Relaxed structures: Pnma ZrPtGe(001) on Fm-3m Cu(111)

2 cells of ZrPtGe(001) on 9 of Cu(111), with [110] along [10-1]; the film is strained by −1.8% and −4.8% in the plane and +3.3% along its normal. The learned potential PET-MAD placed the film on the substrate, for up to three pairs of terminations. DFT then relaxed up to 6 Å on each side of the interface, with the rest of the substrate held and the rest of the film rigid, and the same atoms of each slab alone.

The interface (54 Cu, 12 Ge, 12 Pt and 12 Zr atoms), relaxed in r2SCAN+rVV10:
90
Lattice="7.5718 0 0 -3.7859 6.5574 0 0 0 35.84" pbc="T T F"
Cu 1.262 0.724 6.609
Cu 3.786 0.724 6.609
Cu 6.31 0.724 6.609
Cu 0.001 2.909 6.609
Cu 2.524 2.909 6.609
Cu 5.048 2.909 6.609
Cu -1.261 5.095 6.609
Cu 1.262 5.095 6.609
Cu 3.786 5.095 6.609
Cu 0 1.452 8.637
Cu 2.524 1.452 8.637
Cu 5.048 1.452 8.637
Cu -1.262 3.638 8.637
Cu 1.262 3.638 8.637
Cu 3.786 3.638 8.637
Cu -2.524 5.824 8.637
Cu 0 5.824 8.637
Cu 2.524 5.824 8.637
Cu 0.005 0.002 10.669
Cu 2.529 0.002 10.669
Cu 5.053 0.002 10.669
Cu -1.257 2.188 10.669
Cu 1.267 2.188 10.669
Cu 3.791 2.188 10.669
Cu -2.519 4.374 10.669
Cu 0.005 4.374 10.669
Cu 2.529 4.374 10.669
Cu 1.271 0.728 12.723
Cu 3.807 0.738 12.738
Cu 6.307 0.736 12.734
Cu 0.001 2.908 12.706
Cu 2.537 2.913 12.712
Cu 5.055 2.9 12.737
Cu -1.244 5.096 12.709
Cu 1.273 5.112 12.707
Cu 3.796 5.102 12.723
Cu 1.251 3.657 14.7
Cu 0 1.44 14.774
Cu 2.558 1.474 14.767
Cu -1.25 3.622 14.759
Cu 3.795 3.615 14.767
Cu -2.496 5.821 14.752
Cu 0.031 5.84 14.761
Cu 2.547 5.848 14.775
Cu 5.045 1.466 14.926
Cu 2.575 0.02 16.736
Cu 1.278 2.268 16.706
Cu 2.471 4.328 16.708
Cu 5.063 4.333 16.733
Cu -0.027 4.395 16.785
Cu -1.159 2.145 16.924
Cu -3.712 6.527 16.904
Cu 1.36 6.499 16.927
Cu 3.818 2.178 17.341
Pt 1.631 1.072 18.831
Pt 3.688 4.637 18.83
Ge -1.743 3.3 18.97
Ge 0.074 6.449 18.974
Zr 0.98 3.828 19.323
Zr 6.497 0.641 19.485
Zr 3.736 2.236 20.629
Zr -1.898 5.487 20.731
Ge 1.104 1.572 21.177
Ge 2.994 4.846 21.178
Pt -1.077 2.833 21.489
Pt 0.812 6.104 21.491
Pt 7.226 0.221 22.655
Pt 1.546 3.5 22.662
Ge 5.033 1.487 23.039
Ge -0.64 4.762 23.09
Zr 2.436 0.805 23.496
Zr 4.325 4.076 23.497
Zr -0.399 2.437 24.657
Zr 1.494 5.716 24.657
Ge 2.179 3.133 25.105
Ge -3.5 6.411 25.105
Pt 4.365 1.875 25.501
Pt -1.313 5.154 25.501
Pt 1.757 1.193 26.658
Pt 3.65 4.471 26.658
Ge -1.726 3.203 26.956
Ge 0.167 6.481 26.956
Zr 6.64 0.56 27.586
Zr 0.961 3.838 27.586
Zr 3.725 2.242 28.614
Zr -1.954 5.52 28.614
Ge 1.164 1.534 29.29
Pt -1.037 2.796 29.274
Ge 3.057 4.812 29.29
Pt 0.856 6.075 29.274

The strained slab of Pnma ZrPtGe(001) alone (12 Ge, 12 Pt and 12 Zr atoms), relaxed in r2SCAN+rVV10:
36
Lattice="7.5718 0 0 -3.7859 6.5574 0 0 0 24" pbc="T T F"
Pt 1.819 1.156 6.808
Ge -1.641 3.159 6.799
Pt 3.716 4.442 6.808
Ge 0.251 6.437 6.799
Zr 6.62 0.575 7.467
Zr 0.943 3.853 7.466
Zr 3.834 2.183 8.52
Zr -1.845 5.462 8.522
Ge 1.155 1.545 9.122
Ge 3.047 4.823 9.122
Pt -1.056 2.821 9.4
Pt 0.836 6.099 9.4
Pt 7.233 0.221 10.558
Pt 1.553 3.5 10.559
Ge 5.046 1.484 10.972
Ge -0.633 4.762 10.973
Zr 2.459 0.792 11.415
Zr 4.352 4.07 11.415
Zr -0.375 2.428 12.57
Zr 1.518 5.707 12.57
Ge 2.203 3.123 13.018
Ge -3.476 6.402 13.018
Pt 4.39 1.866 13.414
Pt -1.289 5.145 13.414
Pt 1.781 1.183 14.571
Pt 3.674 4.462 14.571
Ge -1.701 3.193 14.868
Ge 0.192 6.472 14.868
Zr 6.664 0.55 15.498
Zr 0.985 3.829 15.498
Zr 3.749 2.232 16.527
Zr -1.929 5.511 16.527
Ge 1.189 1.524 17.203
Pt -1.013 2.787 17.187
Ge 3.082 4.803 17.203
Pt 0.88 6.065 17.187

The interface (54 Cu, 12 Ge, 12 Pt and 12 Zr atoms), relaxed in r2SCAN+rVV10:
90
Lattice="7.5718 0 0 -3.7859 6.5574 0 0 0 38.4" pbc="T T F"
Cu 1.262 0.724 7.675
Cu 3.786 0.724 7.675
Cu 6.31 0.724 7.675
Cu 0.001 2.909 7.675
Cu 2.524 2.909 7.675
Cu 5.048 2.909 7.675
Cu -1.261 5.095 7.675
Cu 1.262 5.095 7.675
Cu 3.786 5.095 7.675
Cu 0 1.452 9.702
Cu 2.524 1.452 9.702
Cu 5.048 1.452 9.702
Cu -1.262 3.638 9.702
Cu 1.262 3.638 9.702
Cu 3.786 3.638 9.702
Cu -2.524 5.824 9.702
Cu 0 5.824 9.702
Cu 2.524 5.824 9.702
Cu 0.005 0.002 11.735
Cu 2.529 0.002 11.735
Cu 5.053 0.002 11.735
Cu -1.257 2.188 11.735
Cu 1.267 2.188 11.735
Cu 3.791 2.188 11.735
Cu -2.519 4.374 11.735
Cu 0.005 4.374 11.735
Cu 2.529 4.374 11.735
Cu 1.247 0.72 13.744
Cu 2.529 2.941 13.744
Cu 3.809 0.722 13.762
Cu 6.322 0.724 13.834
Cu 0.017 2.911 13.828
Cu 5.058 2.912 13.784
Cu -1.249 5.102 13.784
Cu 1.277 5.101 13.833
Cu 3.775 5.113 13.778
Cu 2.491 1.484 15.662
Cu 5.047 1.445 15.85
Cu -1.264 3.652 15.839
Cu 3.783 3.697 15.791
Cu -2.566 5.816 15.791
Cu 0.017 5.848 15.849
Cu 0.037 1.434 15.909
Cu 1.307 3.634 15.909
Cu 2.51 5.844 16.015
Cu 2.398 0.165 17.631
Cu 3.588 2.225 17.632
Cu -1.238 2.16 17.828
Cu 0.043 4.378 17.828
Cu 5.031 4.391 17.931
Cu 1.176 2.245 18.082
Cu 4.985 0.046 18.229
Cu 7.56 0.009 18.154
Cu 2.519 4.391 18.154
Pt 4.737 2.436 19.71
Pt -0.994 5.624 19.71
Pt 2.057 1.737 20.421
Pt 3.903 5.044 20.352
Ge 4.331 0.424 20.885
Zr -0.536 1.061 20.888
Zr 1.346 4.321 20.883
Ge -1.304 3.678 20.994
Zr 4.033 2.778 22.472
Zr -1.642 6.064 22.472
Ge 3.317 5.381 22.815
Ge 1.415 2.109 22.853
Pt 4.959 0.062 23.236
Pt -0.721 3.341 23.331
Pt -0.019 0.737 24.384
Pt 1.886 4.036 24.385
Ge 5.355 1.999 24.802
Ge -0.306 5.308 24.802
Zr 2.755 1.335 25.238
Zr 4.648 4.613 25.238
Zr -0.113 2.991 26.411
Zr 1.78 6.269 26.411
Ge 0.601 0.392 26.788
Ge 2.494 3.671 26.788
Pt 4.739 2.379 27.271
Pt -0.94 5.658 27.271
Pt 2.136 1.694 28.218
Pt 4.029 4.973 28.218
Ge 4.387 0.39 28.943
Ge -1.292 3.669 28.943
Zr -0.589 1.077 29.23
Zr 1.304 4.356 29.23
Zr 3.962 2.824 30.124
Zr -1.717 6.102 30.124
Ge 1.478 2.07 30.78
Ge 3.371 5.349 30.78

The strained slab of Pnma ZrPtGe(001) alone (12 Ge, 12 Pt and 12 Zr atoms), relaxed in r2SCAN+rVV10:
36
Lattice="7.5718 0 0 -3.7859 6.5574 0 0 0 25.6" pbc="T T F"
Pt 4.466 2.562 7.251
Pt -1.237 5.799 7.252
Ge 4.586 0.279 7.834
Ge -1.014 3.512 7.767
Pt 2.038 1.75 8.153
Pt 3.912 5.04 8.154
Zr -0.575 1.063 8.805
Zr 1.326 4.356 8.805
Zr 4.089 2.76 9.898
Zr -1.598 6.026 9.899
Ge 1.445 2.092 10.512
Ge 3.332 5.374 10.523
Pt 4.861 0.12 10.623
Pt -0.811 3.394 10.609
Pt -0.046 0.77 11.943
Pt 1.845 4.044 11.943
Ge 5.367 2.017 12.322
Ge -0.315 5.29 12.322
Zr 2.772 1.326 12.794
Zr 4.665 4.604 12.794
Zr -0.096 2.982 13.967
Zr 1.797 6.261 13.967
Ge 0.618 0.383 14.344
Ge 2.511 3.662 14.344
Pt 4.756 2.37 14.827
Pt -0.922 5.649 14.827
Pt 2.153 1.685 15.775
Pt 4.046 4.964 15.775
Ge 4.404 0.381 16.5
Ge -1.274 3.66 16.5
Zr -0.572 1.068 16.787
Zr 1.321 4.347 16.787
Zr 3.979 2.815 17.68
Zr -1.7 6.093 17.68
Ge 1.495 2.061 18.336
Ge 3.388 5.34 18.336

The interface (54 Cu, 12 Ge, 12 Pt and 12 Zr atoms), relaxed in r2SCAN+rVV10:
90
Lattice="7.5718 0 0 -3.7859 6.5574 0 0 0 36" pbc="T T F"
Cu 1.262 0.724 6.5
Cu 3.786 0.724 6.5
Cu 6.31 0.724 6.5
Cu 0.001 2.909 6.5
Cu 2.524 2.909 6.5
Cu 5.048 2.909 6.5
Cu -1.261 5.095 6.5
Cu 1.262 5.095 6.5
Cu 3.786 5.095 6.5
Cu 0 1.452 8.528
Cu 2.524 1.452 8.528
Cu 5.048 1.452 8.528
Cu -1.262 3.638 8.528
Cu 1.262 3.638 8.528
Cu 3.786 3.638 8.528
Cu -2.524 5.824 8.528
Cu 0 5.824 8.528
Cu 2.524 5.824 8.528
Cu 0.005 0.002 10.56
Cu 2.529 0.002 10.56
Cu 5.053 0.002 10.56
Cu -1.257 2.188 10.56
Cu 1.267 2.188 10.56
Cu 3.791 2.188 10.56
Cu -2.519 4.374 10.56
Cu 0.005 4.374 10.56
Cu 2.529 4.374 10.56
Cu 1.258 0.723 12.626
Cu 3.777 0.72 12.582
Cu 6.31 0.733 12.608
Cu 0.005 2.917 12.622
Cu 2.526 2.916 12.61
Cu 5.053 2.93 12.579
Cu -1.266 5.107 12.632
Cu 1.265 5.099 12.623
Cu 3.793 5.112 12.623
Cu 2.505 1.433 14.639
Cu 5.011 1.479 14.572
Cu 3.797 3.674 14.629
Cu -0.009 1.438 14.676
Cu 1.283 3.63 14.682
Cu -1.267 3.654 14.664
Cu -0.009 5.828 14.675
Cu 2.542 5.85 14.669
Cu -2.53 5.839 14.773
Cu 5.085 0.057 16.607
Cu 6.261 2.136 16.605
Cu 3.643 2.275 16.584
Cu 1.217 2.132 16.747
Cu 0.074 4.317 16.719
Cu 2.542 4.435 16.731
Cu 2.562 0.055 16.824
Cu 5.007 4.325 16.786
Cu -3.743 6.536 17.151
Ge 4.639 1.628 18.565
Ge -1.174 4.995 18.629
Zr -0.326 2.409 19.061
Zr 1.488 5.547 19.05
Zr 2.489 0.735 19.998
Zr 4.346 3.942 19.986
Ge 3.69 6.552 20.33
Ge 1.789 3.281 20.48
Pt 5.288 1.258 20.997
Pt -0.44 4.567 21.053
Pt 0.285 1.942 22.031
Pt 2.196 5.25 22.031
Ge 5.604 3.243 22.43
Ge -0.058 6.55 22.433
Zr -2.669 5.853 22.831
Zr 3.022 2.567 22.87
Zr 5.909 0.901 24.018
Zr 0.225 4.181 24.009
Ge 0.935 1.586 24.499
Ge 2.828 4.864 24.499
Pt 3.102 0.338 24.855
Pt 4.995 3.616 24.855
Pt 2.3 2.988 26.171
Pt -3.378 6.267 26.171
Ge 4.528 1.697 26.291
Ge -1.151 4.976 26.291
Zr -0.391 2.353 26.9
Zr 1.502 5.631 26.9
Zr 2.515 0.677 28.019
Zr 4.408 3.955 28.019
Pt 5.118 1.362 28.651
Pt -0.561 4.641 28.651
Ge 2.016 3.149 28.956
Ge -3.663 6.427 28.956
Pt -0.021 2.138 29.558
Pt 1.872 5.416 29.558

The strained slab of Pnma ZrPtGe(001) alone (12 Ge, 12 Pt and 12 Zr atoms), relaxed in r2SCAN+rVV10:
36
Lattice="7.5718 0 0 -3.7859 6.5574 0 0 0 25.6" pbc="T T F"
Ge 4.545 1.675 7.301
Ge -1.134 4.954 7.301
Zr -0.507 2.406 7.873
Zr 1.386 5.685 7.873
Zr 2.503 0.669 8.834
Zr 4.395 3.947 8.834
Ge 7.446 0 9.089
Ge 1.766 3.279 9.092
Pt 5.23 1.279 9.812
Pt -0.449 4.558 9.812
Pt 0.278 1.952 10.786
Pt 2.172 5.231 10.786
Ge 5.612 3.245 11.249
Ge -0.067 6.523 11.249
Zr 2.985 2.576 11.585
Zr -2.694 5.855 11.585
Zr 5.893 0.897 12.799
Zr 0.214 4.175 12.799
Ge 0.917 1.583 13.279
Ge 2.81 4.862 13.279
Pt 3.083 0.336 13.635
Pt 4.976 3.614 13.635
Pt 2.282 2.986 14.952
Pt -3.397 6.265 14.952
Ge 4.51 1.695 15.071
Ge -1.169 4.973 15.071
Zr -0.409 2.35 15.68
Zr 1.484 5.629 15.68
Zr 2.497 0.674 16.799
Zr 4.39 3.953 16.799
Pt 5.1 1.36 17.431
Pt -0.579 4.639 17.431
Ge 1.998 3.146 17.736
Ge -3.681 6.425 17.736
Pt -0.039 2.135 18.338
Pt 1.854 5.414 18.338
